Relaxed point defects in Ga7Te10 (R32)

Each is one defect in a periodic cell, named by the atoms that it adds and removes. Nearby atoms may have rearranged, and its site needn't be the most stable one. Unless it was free, the lattice is the bulk crystal's, which may come from another functional.

One Ga vacancy (Ga27Te40, net moment 1 μB), relaxed in r2SCAN+rVV10:
67
Lattice="7.1944 12.461 0 7.1944 -12.461 0 0 16.6147 -11.9242" pbc="T T T"
Te 8.421 16.628 -11.918
Te 7.155 20.779 -11.923
Te 3.243 11.405 -11.51
Te 10.025 10.015 -11.127
Te 4.251 18.331 -10.891
Ga 6.896 18.38 -10.815
Te 10.799 19.406 -10.786
Te 6.749 24.573 -10.779
Ga 7.244 4.29 -10.732
Ga 9.353 21.622 -10.72
Ga 5.418 22.382 -10.667
Ga 4.169 15.69 -10.479
Ga 5.932 8.194 -10.437
Te 12.154 15.817 -9.97
Te 1.777 14.994 -9.667
Te 7.844 6.626 -9.566
Te 5.812 10.333 -8.994
Te 5.938 14.621 -8.958
Te 9.85 12.556 -8.946
Te 7.754 18.357 -8.269
Te 12.09 8.901 -8.232
Te 1.726 9.957 -8.214
Ga 5.41 2.655 -7.546
Ga 11.556 11.34 -7.452
Ga 5.899 16.673 -7.435
Ga 4.122 9.248 -7.349
Te 6.581 0.302 -7.116
Ga 9.367 3.186 -7.112
Ga 6.849 6.506 -7.094
Ga 7.217 20.692 -7.098
Te 10.755 5.437 -7.023
Te 4.217 6.598 -7.007
Te 9.976 14.783 -6.993
Te 7.086 4.084 -6.027
Te 8.298 8.369 -6.043
Te 7.058 12.357 -5.955
Te 10.116 1.024 -5.918
Te 10.848 11.074 -4.887
Ga 9.346 13.223 -4.944
Te 6.486 16.207 -4.873
Te 4.181 9.95 -4.796
Ga 5.216 13.884 -4.799
Ga 6.821 10.019 -4.704
Ga 7.22 -4.219 -4.62
Ga 5.967 -0.065 -4.564
Ga 11.46 5.171 -4.464
Ga 4.128 7.32 -4.412
Te 7.793 -1.779 -3.665
Te 12.012 7.611 -3.607
Te 1.767 6.519 -3.515
Te 5.907 2.036 -3.099
Te 9.67 4.242 -2.884
Te 5.913 6.374 -2.843
Te 1.827 1.781 -2.518
Te 12.047 0.687 -2.273
Te 7.776 10.107 -2.245
Ga 4.163 0.991 -1.542
Ga 11.462 3.113 -1.433
Ga 5.881 8.451 -1.264
Ga 7.284 12.568 -1.285
Te 10.832 -2.718 -1.206
Ga 6.898 -1.697 -1.165
Te 6.531 -7.955 -1.064
Ga 5.325 -5.606 -1.115
Ga 9.478 -4.873 -1.099
Te 4.257 -1.636 -1.131
Te 7.178 -4.067 -0.013

Zn in place of one Ga atom (Ga27Te40Zn, charge +1), relaxed in r2SCAN+rVV10:
68
Lattice="-7.1944 -12.461 0 -14.3887 0 0 0 -8.3073 -11.9242" pbc="T T T"
Te -14.449 -16.581 -11.922
Te -4.444 -14.877 -11
Te -17.339 -19.05 -10.88
Ga -14.688 -18.986 -10.794
Te -10.821 -17.855 -10.817
Ga -12.202 -15.601 -10.801
Te -14.989 -12.784 -10.767
Ga -14.267 -8.195 -10.74
Ga -16.197 -15.099 -10.607
Zn -2.79 -11.271 -10.538
Ga -10.226 -9.243 -10.477
Ga -8.465 -16.651 -10.44
Te -12.613 -9.996 -9.667
Te -2.259 -8.847 -9.745
Te -20.958 -18.297 -9.601
Te -4.572 -12.48 -8.962
Te -8.423 -14.599 -8.913
Te -8.468 -10.321 -8.95
Te -6.592 -6.588 -8.272
Te -16.63 -16.067 -8.151
Te -12.585 -14.92 -8.244
Ga -10.198 -15.671 -7.406
Ga -17.164 -13.632 -7.386
Ga -8.469 -8.261 -7.434
Ga -16.199 -9.788 -7.331
Ga -14.222 -16.687 -7.111
Te -14.989 -12.147 -7.109
Ga -12.197 -9.325 -7.108
Te -10.828 -7.062 -7.063
Ga -14.677 -5.933 -7.093
Te -2.936 -5.865 -6.993
Te -4.429 -10.051 -6.887
Te -14.443 -8.355 -5.977
Te -7.29 -12.552 -5.946
Te -11.461 -11.509 -5.928
Te -13.165 -4.239 -5.859
Te -17.935 -13.829 -4.866
Ga -5.043 -11.665 -4.889
Te -7.919 -8.724 -4.862
Te -10.149 -14.975 -4.835
Ga -7.503 -14.928 -4.768
Ga -9.184 -11.053 -4.788
Ga -7.105 -4.228 -4.636
Ga -15.598 -12.524 -4.526
Ga -10.147 -7.286 -4.484
Ga -3.023 -5.14 -4.424
Te -13.764 -14.235 -3.653
Te -9.527 -4.841 -3.69
Te -5.372 -5.972 -3.509
Te -15.67 -10.399 -3.096
Te -11.935 -8.321 -2.972
Te -15.676 -6.191 -2.857
Te -5.375 -10.67 -2.46
Te -13.768 -2.356 -2.277
Te -9.543 -11.777 -2.246
Ga -17.404 -11.461 -1.531
Ga -10.127 -9.327 -1.458
Ga -15.612 -4.078 -1.399
Ga -7.119 -12.379 -1.29
Ga -7.482 -1.684 -1.155
Te -7.891 -7.901 -1.087
Ga -9.161 -5.575 -1.147
Ga -5.016 -4.93 -1.085
Te -3.546 -2.793 -1.148
Te -10.124 -1.628 -1.13
Te -13.15 -12.397 -0.031
Te -11.449 -5.116 -0.042
Te -7.269 -4.068 0

Zn in place of one Ga atom (Ga27Te40Zn, atomic moments summing to 0.6 μB), relaxed in r2SCAN+rVV10:
68
Lattice="-7.1944 -12.461 0 -14.3887 0 0 0 -8.3073 -11.9242" pbc="T T T"
Te -14.414 -16.611 -11.917
Te -4.383 -15.29 -11.437
Te -17.306 -19.082 -10.842
Ga -14.655 -19.009 -10.78
Te -10.797 -17.857 -10.816
Ga -12.194 -15.606 -10.8
Te -15.047 -12.82 -10.786
Ga -16.256 -15.137 -10.701
Ga -14.365 -8.264 -10.694
Zn -2.907 -11.379 -10.485
Ga -10.228 -9.271 -10.458
Ga -8.437 -16.652 -10.447
Te -12.626 -10.021 -9.658
Te -2.335 -8.937 -9.687
Te -20.966 -18.347 -9.615
Te -4.697 -12.562 -8.999
Te -8.409 -14.586 -8.933
Te -8.446 -10.326 -8.941
Te -12.591 -14.893 -8.258
Te -6.583 -6.551 -8.25
Te -16.696 -15.999 -8.199
Ga -10.193 -15.645 -7.425
Ga -17.289 -13.545 -7.433
Ga -8.434 -8.26 -7.427
Ga -14.306 -16.624 -7.165
Ga -16.282 -9.756 -7.219
Te -15.064 -12.114 -7.098
Ga -12.193 -9.323 -7.112
Te -10.8 -7.067 -7.075
Ga -14.647 -5.922 -7.094
Te -2.903 -5.832 -7.036
Te -4.364 -9.579 -6.408
Te -14.41 -8.339 -5.975
Te -7.23 -12.496 -5.939
Te -11.457 -11.511 -5.939
Te -13.142 -4.202 -5.887
Te -17.97 -13.764 -4.865
Te -10.125 -14.963 -4.849
Ga -7.474 -14.883 -4.79
Ga -5.002 -11.537 -4.837
Ga -9.176 -11.064 -4.796
Te -7.92 -8.724 -4.844
Ga -7.142 -4.182 -4.693
Ga -15.621 -12.523 -4.52
Ga -10.143 -7.28 -4.492
Ga -3.03 -5.135 -4.464
Te -13.775 -14.224 -3.661
Te -9.539 -4.828 -3.697
Te -5.407 -5.946 -3.628
Te -15.654 -10.42 -3.048
Te -11.927 -8.33 -2.984
Te -15.682 -6.188 -2.898
Te -9.555 -11.795 -2.253
Te -5.398 -10.701 -2.343
Te -13.777 -2.368 -2.277
Ga -17.401 -11.475 -1.495
Ga -10.124 -9.339 -1.463
Ga -15.626 -4.084 -1.416
Ga -7.155 -12.422 -1.241
Ga -9.153 -5.574 -1.153
Ga -4.975 -5.037 -1.156
Te -3.568 -2.844 -1.152
Te -7.893 -7.909 -1.107
Ga -7.454 -1.727 -1.145
Te -10.099 -1.647 -1.113
Te -11.452 -5.127 -0.062
Te -13.128 -12.443 0
Te -7.214 -4.127 -0.03

Zn in place of one Ga atom (Ga55Te80Zn, charge -1), relaxed in r2SCAN+rVV10:
136
Lattice="0 16.6147 5.9621 14.3887 -8.3073 5.9621 14.3887 8.3073 -5.9621" pbc="T T T"
Ga 14.394 8.315 -4.736
Te 16.147 6.585 -3.677
Te 12.024 7.646 -3.681
Te 14.997 10.7 -3.682
Te 9.662 4.157 -2.972
Te 13.163 14.477 -2.985
Ga 11.45 3.11 -1.46
Ga 20.346 8.353 -1.465
Ga 11.373 13.457 -1.467
Ga 12.428 6.895 -1.154
Ga 16.594 7.332 -1.153
Ga 14.122 10.731 -1.158
Te 13.673 4.558 -1.103
Te 17.996 9.58 -1.108
Te 11.48 10.806 -1.117
Te 8.455 -0.003 0.015
Te 22.842 0 0.007
Te 7.2 4.155 0.037
Te 21.58 4.154 0.027
Te 2.964 5.146 0.007
Te 17.364 5.157 0.006
Te 10.158 7.321 -0.004
Te 14.381 8.32 -0.034
Te 15.644 12.469 -0.003
Te 14.39 16.607 0.035
Te 10.169 17.613 0.003
Te 4.293 1.659 1.113
Te 18.682 1.661 1.113
Te 10.808 2.881 1.126
Te 25.205 2.881 1.12
Ga 23.817 5.13 1.129
Ga 5.235 5.583 1.149
Te 6.485 7.918 1.113
Te 20.876 7.916 1.114
Te 11.484 14.121 1.108
Te 18.002 15.346 1.12
Te 13.681 20.377 1.111
Ga 6.942 1.744 1.151
Ga 21.332 1.755 1.153
Ga 9.421 5.134 1.155
Ga 19.639 5.57 1.164
Ga 7.211 12.456 1.239
Ga 21.587 12.461 1.236
Ga 14.133 14.205 1.178
Ga 16.601 17.594 1.158
Ga 12.439 18.035 1.163
Ga 14.357 0.02 1.259
Ga 27.545 4.12 1.437
Ga 4.172 -0.989 1.471
Ga 18.541 -0.986 1.477
Ga 13.164 4.103 1.483
Ga 4.252 9.343 1.473
Ga 18.645 9.339 1.471
Ga 11.36 11.472 1.476
Ga 20.353 16.572 1.469
Ga 11.451 21.804 1.472
Te 16.132 -1.714 2.285
Te 12.014 -0.642 2.267
Te 15.028 2.404 2.288
Te 8.948 10.721 2.286
Te 23.35 10.74 2.286
Te 4.83 11.801 2.279
Te 19.219 11.795 2.287
Te 7.813 14.844 2.291
Te 22.196 14.847 2.287
Te 5.97 -2.018 2.979
Te 20.345 -2.017 2.981
Te 13.146 6.184 2.979
Te 2.46 8.3 2.98
Te 16.849 8.316 2.986
Te 27.541 10.44 2.989
Te 13.168 10.462 2.974
Te 5.965 18.629 2.983
Te 20.365 18.628 2.996
Te 7.798 1.77 3.683
Te 22.183 1.776 3.684
Te 4.82 4.821 3.678
Te 19.204 4.82 3.69
Te 8.949 5.877 3.681
Te 23.342 5.875 3.661
Te 14.983 14.227 3.697
Te 12.017 17.272 3.682
Te 16.141 18.34 3.678
Ga 11.401 -5.17 4.461
Ga 20.344 0.052 4.495
Ga 11.367 5.151 4.509
Ga 4.254 7.279 4.498
Ga 18.635 7.277 4.502
Ga 13.126 12.505 4.54
Ga 27.545 12.515 4.493
Ga 4.164 17.599 4.491
Ga 18.555 17.604 4.492
Ga 12.418 -1.412 4.746
Ga 7.19 4.155 4.73
Ga 21.585 4.167 4.733
Te 13.658 -3.755 4.83
Ga 16.585 -0.982 4.808
Ga 14.135 2.402 4.805
Te 11.483 2.503 4.844
Te 6.485 8.705 4.849
Ga 19.619 11.034 4.819
Ga 5.249 11.053 4.809
Ga 9.447 11.495 4.815
Ga 23.801 11.487 4.811
Te 10.801 13.728 4.817
Ga 6.951 14.858 4.823
Ga 21.316 14.883 4.812
Ga 14.391 16.613 4.752
Te 17.994 1.266 4.859
Te 20.874 8.698 4.852
Te 25.195 13.74 4.855
Te 4.3 14.954 4.852
Te 18.669 14.954 4.852
Te 14.375 -0.002 5.926
Te 10.181 9.289 5.942
Te 17.341 11.475 5.935
Te 7.203 12.453 5.936
Te 21.58 12.47 5.924
Te 10.171 -0.982 5.964
Te 15.645 4.143 5.976
Te 14.382 8.295 6.001
Te 2.97 11.465 5.957
Te 11.489 5.819 7.092
Ga 14.142 5.904 7.116
Te 17.991 7.054 7.083
Ga 16.579 9.302 7.11
Ga 12.434 9.775 7.117
Te 13.702 12.064 7.076
Ga 11.372 3.171 7.425
Ga 20.353 8.249 7.436
Zn 11.432 13.496 7.434
Te 9.63 12.451 8.942
Te 14.998 5.928 9.646
Te 12.013 8.972 9.634
Te 16.143 10.033 9.642
Ga 14.369 8.318 10.682

One interstitial H atom (Ga28HTe40, charge +1), loosely relaxed in r2SCAN+rVV10:
69
Lattice="-7.1944 -12.461 0 -14.3887 0 0 0 -8.3073 -11.9242" pbc="T T T"
Te -14.378 -16.641 -11.905
Te -18.63 -15.699 -11.898
Te -7.173 -12.504 -11.92
Te -5.903 -8.369 -11.858
Te -17.268 -19.132 -10.795
Ga -14.615 -19.038 -10.772
Te -10.772 -17.887 -10.804
Ga -12.18 -15.642 -10.775
Ga -16.349 -15.239 -10.767
Te -15.106 -12.895 -10.796
Ga -14.339 -8.354 -10.651
Ga -8.405 -16.687 -10.45
Ga -2.942 -11.457 -10.456
Ga -10.177 -9.309 -10.43
Te -2.349 -8.996 -9.662
Te -20.947 -18.406 -9.619
Te -12.574 -10.104 -9.594
Te -8.401 -14.606 -8.951
Te -4.722 -12.506 -8.94
Te -8.471 -10.39 -8.845
Te -16.733 -15.976 -8.222
Te -12.588 -14.903 -8.246
Te -6.546 -6.551 -8.243
Ga -10.182 -15.652 -7.429
Ga -17.314 -13.526 -7.427
Ga -8.377 -8.271 -7.41
Ga -14.354 -16.624 -7.189
Ga -12.233 -9.148 -7.164
Te -15.087 -12.082 -7.065
Ga -16.35 -9.753 -7.13
Te -10.726 -7.005 -7.075
Ga -14.63 -5.887 -7.103
Te -2.883 -5.828 -7.064
H -11.112 -12.157 -6.943
Te -4.238 -9.297 -5.992
Te -14.416 -8.301 -5.969
Te -13.1 -4.155 -5.958
Te -7.193 -12.48 -5.941
Te -11.513 -11.204 -5.583
Te -10.083 -14.967 -4.846
Ga -7.438 -14.893 -4.794
Te -17.976 -13.735 -4.849
Ga -4.962 -11.476 -4.811
Te -7.853 -8.666 -4.81
Ga -8.971 -11.042 -4.654
Ga -7.169 -4.174 -4.724
Ga -15.623 -12.523 -4.48
Ga -10.111 -7.262 -4.483
Ga -3.023 -5.164 -4.482
Te -13.785 -14.247 -3.658
Te -5.423 -5.908 -3.68
Te -9.55 -4.821 -3.662
Te -11.881 -8.514 -3.09
Te -15.585 -10.448 -2.974
Te -15.622 -6.204 -2.97
Te -5.382 -10.755 -2.275
Te -13.736 -2.435 -2.28
Te -9.488 -11.858 -2.19
Ga -17.362 -11.498 -1.454
Ga -15.6 -4.136 -1.459
Ga -10.09 -9.389 -1.441
Ga -7.075 -12.517 -1.193
Te -7.881 -7.946 -1.113
Ga -9.124 -5.6 -1.135
Ga -4.974 -5.2 -1.138
Te -3.582 -2.945 -1.118
Ga -7.415 -1.789 -1.118
Te -10.064 -1.682 -1.075
Te -11.478 -5.21 -0.138

One interstitial H atom (Ga28HTe40, charge -1), loosely relaxed in r2SCAN+rVV10:
69
Lattice="-7.1944 -12.461 0 -14.3887 0 0 0 -8.3073 -11.9242" pbc="T T T"
Te -14.383 -16.626 -11.894
Te -4.268 -15.681 -11.895
Te -5.91 -8.334 -11.906
Te -17.281 -19.138 -10.833
Ga -14.625 -19.032 -10.776
Te -10.786 -17.873 -10.843
Ga -12.159 -15.61 -10.792
Ga -16.365 -15.215 -10.782
Te -15.112 -12.884 -10.813
Ga -14.256 -8.37 -10.629
Ga -8.396 -16.707 -10.472
Ga -2.944 -11.443 -10.474
Ga -10.196 -9.326 -10.46
Te -2.311 -8.995 -9.685
Te -12.562 -10.138 -9.606
Te -20.951 -18.385 -9.549
Te -8.405 -14.614 -8.963
Te -4.723 -12.513 -8.963
Te -8.399 -10.344 -8.932
Te -12.582 -14.893 -8.253
Te -16.734 -15.981 -8.235
Te -6.566 -6.545 -8.242
Ga -10.17 -15.642 -7.424
Ga -17.307 -13.522 -7.447
Ga -8.406 -8.271 -7.428
Ga -14.343 -16.606 -7.2
Ga -16.328 -9.74 -7.158
Te -15.082 -12.086 -7.098
Ga -12.171 -9.338 -7.094
Te -10.779 -7.08 -7.109
Ga -14.607 -5.901 -7.051
Te -2.869 -5.823 -7.049
Te -4.243 -9.322 -6.072
Te -14.386 -8.345 -5.979
Te -7.195 -12.498 -5.941
Te -11.442 -11.505 -5.897
Te -13.108 -4.172 -5.867
Te -10.076 -14.966 -4.85
Te -17.959 -13.721 -4.873
Ga -4.984 -11.484 -4.859
Ga -9.144 -11.077 -4.796
Te -7.931 -8.715 -4.838
Ga -7.407 -14.874 -4.685
Ga -7.159 -4.156 -4.731
Ga -15.597 -12.512 -4.511
Ga -10.151 -7.254 -4.512
Ga -3.024 -5.141 -4.474
Te -13.759 -14.23 -3.673
Te -5.431 -5.915 -3.692
Te -9.553 -4.795 -3.735
Te -15.533 -10.451 -2.992
Te -11.978 -8.221 -3.009
Te -15.631 -6.168 -2.95
Te -5.296 -10.611 -2.383
Te -9.619 -11.797 -2.288
Te -13.869 -2.182 -2.184
Ga -17.363 -11.474 -1.506
Ga -10.201 -9.344 -1.529
Ga -15.534 -4.047 -1.497
Ga -9.186 -5.574 -1.189
Ga -4.992 -5.184 -1.151
Te -7.967 -7.906 -1.137
Te -3.597 -2.942 -1.128
Ga -7.43 -1.765 -1.145
Te -10.082 -1.661 -1.124
Ga -7.281 -11.735 -0.991
H -7.629 -10.294 -0.424
Te -11.469 -5.106 -0.049
Te -7.205 -4.178 -0.044

One interstitial H atom (Ga28HTe40, atomic moments summing to 0.6 μB), loosely relaxed in r2SCAN+rVV10:
69
Lattice="-7.1944 -12.461 0 -14.3887 0 0 0 -8.3073 -11.9242" pbc="T T T"
Te -12.851 -20.68 -11.86
Te -14.377 -16.604 -11.923
Te -18.637 -15.663 -11.9
Te -17.237 -19.143 -10.849
Ga -14.576 -19.036 -10.826
Te -10.733 -17.807 -10.812
Ga -12.181 -15.594 -10.791
Ga -16.352 -15.216 -10.771
Te -15.117 -12.862 -10.801
Ga -14.375 -8.269 -10.683
Ga -8.376 -16.596 -10.461
Ga -2.948 -11.408 -10.459
Ga -10.312 -9.318 -10.463
Te -20.947 -18.346 -9.633
Te -12.69 -10.025 -9.579
Te -2.36 -8.953 -9.644
Te -4.74 -12.467 -8.963
Te -8.432 -10.314 -9.026
Te -8.383 -14.531 -8.946
Te -12.601 -14.867 -8.263
Te -6.572 -6.543 -8.268
Te -16.743 -15.962 -8.228
Ga -10.184 -15.596 -7.459
Ga -8.433 -8.26 -7.481
Ga -17.335 -13.5 -7.447
Ga -14.344 -16.615 -7.219
Te -15.113 -12.064 -7.078
Ga -16.338 -9.717 -7.114
Ga -12.206 -9.288 -7.067
Te -10.789 -7.051 -7.097
Ga -14.617 -5.904 -7.103
Te -2.874 -5.783 -7.079
Te -7.198 -12.44 -5.968
Te -11.439 -11.492 -5.957
Te -4.226 -9.27 -5.977
Te -14.409 -8.302 -5.94
Te -13.095 -4.164 -5.95
Te -10.081 -14.938 -4.874
Ga -7.438 -14.856 -4.862
Te -17.99 -13.713 -4.865
Te -7.933 -8.694 -4.885
Ga -4.995 -11.453 -4.833
Ga -9.164 -11.042 -4.812
Ga -7.131 -4.178 -4.751
Ga -15.617 -12.551 -4.495
Ga -10.145 -7.245 -4.51
Ga -3 -5.122 -4.499
Te -13.674 -14.222 -3.817
Te -5.393 -5.913 -3.697
Te -9.529 -4.787 -3.721
Te -11.928 -8.285 -2.988
Te -15.601 -6.176 -2.987
Te -15.591 -10.553 -2.9
Te -9.571 -11.774 -2.271
Te -5.482 -10.645 -2.328
Te -13.816 -2.336 -2.312
Ga -17.527 -11.503 -1.497
Ga -10.122 -9.307 -1.477
Ga -15.59 -4.12 -1.467
Ga -7.182 -12.4 -1.234
Ga -9.144 -5.496 -1.172
Ga -4.984 -5.174 -1.155
Ga -7.03 -1.657 -1.223
H -8.568 -1.268 -1.156
Te -7.902 -7.85 -1.131
Te -3.562 -2.926 -1.133
Te -10.578 -1.686 -1.096
Te -7.163 -4.081 -0.071
Te -11.432 -5.102 -0.024

One interstitial Mg atom (Ga28MgTe40, charge +2), relaxed in r2SCAN+rVV10:
69
Lattice="-7.1944 -12.461 0 -14.3887 0 0 0 -8.3073 -11.9242" pbc="T T T"
Te -14.44 -16.667 -11.916
Te -5.9 -8.363 -11.904
Te -4.39 -15.599 -11.589
Te -10.85 -17.929 -10.877
Te -17.282 -19.16 -10.798
Ga -14.637 -19.083 -10.772
Ga -12.219 -15.654 -10.828
Te -15.102 -12.902 -10.798
Ga -14.372 -8.435 -10.773
Ga -16.309 -15.255 -10.693
Ga -8.514 -16.747 -10.582
Ga -2.924 -11.476 -10.473
Ga -10.197 -9.347 -10.468
Te -21.036 -18.434 -9.724
Te -12.606 -10.105 -9.679
Te -2.356 -9.023 -9.654
Te -8.518 -14.568 -9.147
Te -8.405 -10.382 -8.952
Mg -5.67 -15.111 -8.944
Te -4.687 -12.384 -8.753
Te -12.575 -14.91 -8.28
Te -6.536 -6.594 -8.261
Te -16.653 -15.948 -8.147
Ga -10.18 -15.669 -7.442
Ga -8.384 -8.31 -7.446
Ga -17.19 -13.486 -7.323
Ga -12.132 -9.349 -7.159
Ga -14.624 -5.974 -7.186
Ga -14.228 -16.691 -7.139
Ga -16.297 -9.72 -7.1
Te -10.744 -7.096 -7.134
Te -2.87 -5.837 -7.091
Te -15.006 -12.043 -7.044
Te -20.302 -16.466 -6.289
Te -11.415 -11.545 -5.989
Te -4.192 -9.267 -5.973
Te -14.315 -8.308 -5.997
Te -7.148 -12.426 -5.932
Te -10.047 -14.971 -4.886
Ga -7.404 -14.814 -4.845
Te -17.922 -13.701 -4.795
Ga -4.93 -11.44 -4.786
Ga -9.17 -11.061 -4.811
Te -7.914 -8.73 -4.85
Ga -7.124 -4.215 -4.672
Ga -15.532 -12.517 -4.455
Ga -10.148 -7.303 -4.535
Ga -2.978 -5.164 -4.503
Te -13.713 -14.271 -3.657
Te -9.554 -4.84 -3.746
Te -5.357 -5.976 -3.648
Te -15.566 -10.446 -2.957
Te -11.943 -8.36 -3.034
Te -15.549 -6.194 -3.017
Te -9.561 -11.877 -2.298
Te -5.39 -10.724 -2.268
Te -13.74 -2.448 -2.329
Ga -17.372 -11.497 -1.463
Ga -10.167 -9.418 -1.531
Ga -15.598 -4.148 -1.475
Ga -7.153 -12.49 -1.313
Te -7.941 -7.958 -1.196
Ga -9.198 -5.615 -1.221
Ga -7.428 -1.765 -1.154
Ga -5.05 -5.179 -1.132
Te -3.596 -2.971 -1.111
Te -10.07 -1.683 -1.124
Te -11.468 -5.163 -0.065
Te -7.244 -4.197 -0.046

One interstitial Mg atom (Ga28MgTe40), relaxed in r2SCAN+rVV10:
69
Lattice="-7.1944 -12.461 0 -14.3887 0 0 0 -8.3073 -11.9242" pbc="T T T"
Te -4.371 -15.661 -11.901
Te -10.957 -17.985 -10.884
Te -17.329 -19.17 -10.831
Ga -14.677 -19.077 -10.816
Ga -12.232 -15.693 -10.82
Ga -16.43 -15.269 -10.776
Te -15.18 -12.928 -10.81
Ga -14.39 -8.369 -10.676
Mg -8.509 -16.728 -10.525
Ga -2.976 -11.452 -10.492
Ga -10.277 -9.36 -10.484
Te -12.662 -10.159 -9.678
Te -2.391 -9.008 -9.652
Te -20.952 -18.468 -9.598
Te -8.52 -14.487 -8.974
Te -8.466 -10.395 -8.994
Ga -5.585 -15.438 -8.938
Te -4.763 -12.465 -8.914
Te -12.625 -14.938 -8.287
Te -6.627 -6.589 -8.285
Te -16.833 -16 -8.219
Ga -10.196 -15.656 -7.451
Ga -8.452 -8.335 -7.476
Ga -17.328 -13.524 -7.402
Ga -14.379 -16.655 -7.226
Ga -12.212 -9.394 -7.153
Te -15.111 -12.112 -7.084
Ga -16.371 -9.767 -7.115
Te -10.815 -7.14 -7.13
Ga -14.66 -5.994 -7.115
Te -2.91 -5.847 -7.089
Te -11.461 -11.583 -5.987
Te -4.277 -9.328 -6.001
Te -14.403 -8.387 -5.976
Te -7.214 -12.501 -5.923
Te -13.194 -4.222 -5.885
Te -10.148 -14.995 -4.855
Te -7.951 -8.768 -4.903
Ga -7.509 -14.882 -4.779
Te -18.01 -13.736 -4.847
Ga -5.031 -11.487 -4.789
Ga -9.207 -11.1 -4.81
Ga -7.235 -4.204 -4.76
Ga -15.634 -12.546 -4.491
Ga -10.183 -7.341 -4.542
Ga -3.069 -5.181 -4.515
Te -9.628 -4.864 -3.765
Te -13.817 -14.288 -3.686
Te -5.477 -5.953 -3.732
Te -15.654 -10.461 -3.003
Te -11.979 -8.396 -3.048
Te -15.698 -6.241 -2.974
Te -9.607 -11.853 -2.279
Te -5.455 -10.756 -2.269
Te -13.822 -2.42 -2.259
Ga -17.432 -11.52 -1.486
Ga -10.202 -9.385 -1.48
Ga -15.666 -4.16 -1.48
Te -7.969 -7.972 -1.296
Ga -7.228 -12.473 -1.224
Ga -9.225 -5.674 -1.241
Ga -5.083 -5.178 -1.214
Ga -7.507 -1.814 -1.158
Te -3.647 -2.954 -1.136
Te -10.15 -1.706 -1.142
Te -13.172 -12.507 -0.08
Te -11.502 -5.211 -0.096
Te -7.284 -4.236 -0.076
Te -14.485 -8.346 0.001

One interstitial Mg atom (Ga28MgTe40, charge +1, atomic moments summing to 0.6 μB), relaxed in r2SCAN+rVV10:
69
Lattice="-7.1944 -12.461 0 -14.3887 0 0 0 -8.3073 -11.9242" pbc="T T T"
Te -4.447 -15.637 -11.711
Te -10.988 -18.011 -10.906
Ga -12.258 -15.72 -10.853
Te -17.333 -19.183 -10.822
Ga -14.686 -19.084 -10.819
Te -15.183 -12.938 -10.807
Ga -16.406 -15.287 -10.734
Ga -14.379 -8.434 -10.708
Mg -8.553 -16.763 -10.569
Ga -2.997 -11.492 -10.473
Ga -10.265 -9.372 -10.473
Te -12.648 -10.177 -9.657
Te -2.393 -9.041 -9.652
Te -20.978 -18.496 -9.643
Te -8.543 -14.464 -9.067
Te -8.456 -10.406 -8.983
Ga -5.784 -15.274 -8.925
Te -4.772 -12.478 -8.811
Te -12.625 -14.931 -8.316
Te -6.612 -6.61 -8.297
Te -16.764 -15.996 -8.183
Ga -10.202 -15.649 -7.464
Ga -8.447 -8.341 -7.474
Ga -17.282 -13.542 -7.349
Ga -14.318 -16.688 -7.199
Ga -14.681 -6.027 -7.179
Te -15.084 -12.109 -7.06
Ga -16.354 -9.772 -7.11
Ga -12.196 -9.384 -7.142
Te -10.807 -7.134 -7.138
Te -2.929 -5.833 -7.108
Te -20.399 -16.562 -6.129
Te -4.291 -9.348 -6.061
Te -14.395 -8.368 -5.974
Te -7.216 -12.468 -5.927
Te -11.482 -11.555 -5.928
Te -10.148 -14.978 -4.877
Te -7.945 -8.751 -4.899
Ga -7.51 -14.841 -4.809
Te -18 -13.741 -4.812
Ga -5.011 -11.485 -4.791
Ga -9.207 -11.078 -4.793
Ga -7.207 -4.225 -4.728
Ga -15.615 -12.551 -4.468
Ga -10.178 -7.33 -4.548
Ga -3.062 -5.166 -4.528
Te -9.623 -4.856 -3.77
Te -13.798 -14.299 -3.668
Te -5.438 -5.984 -3.695
Te -15.651 -10.458 -2.999
Te -11.971 -8.355 -3.023
Te -15.634 -6.197 -3.029
Te -9.595 -11.873 -2.275
Te -5.446 -10.748 -2.279
Te -13.812 -2.453 -2.302
Ga -17.431 -11.52 -1.481
Ga -10.195 -9.404 -1.492
Ga -15.672 -4.155 -1.475
Ga -7.2 -12.497 -1.257
Te -7.965 -7.974 -1.311
Ga -9.229 -5.68 -1.256
Ga -5.115 -5.187 -1.176
Ga -7.515 -1.81 -1.156
Te -3.664 -2.977 -1.116
Te -10.158 -1.706 -1.134
Te -13.179 -12.511 -0.078
Te -7.306 -4.231 -0.064
Te -14.514 -8.358 -0.031
Te -11.453 -5.199 -0.011
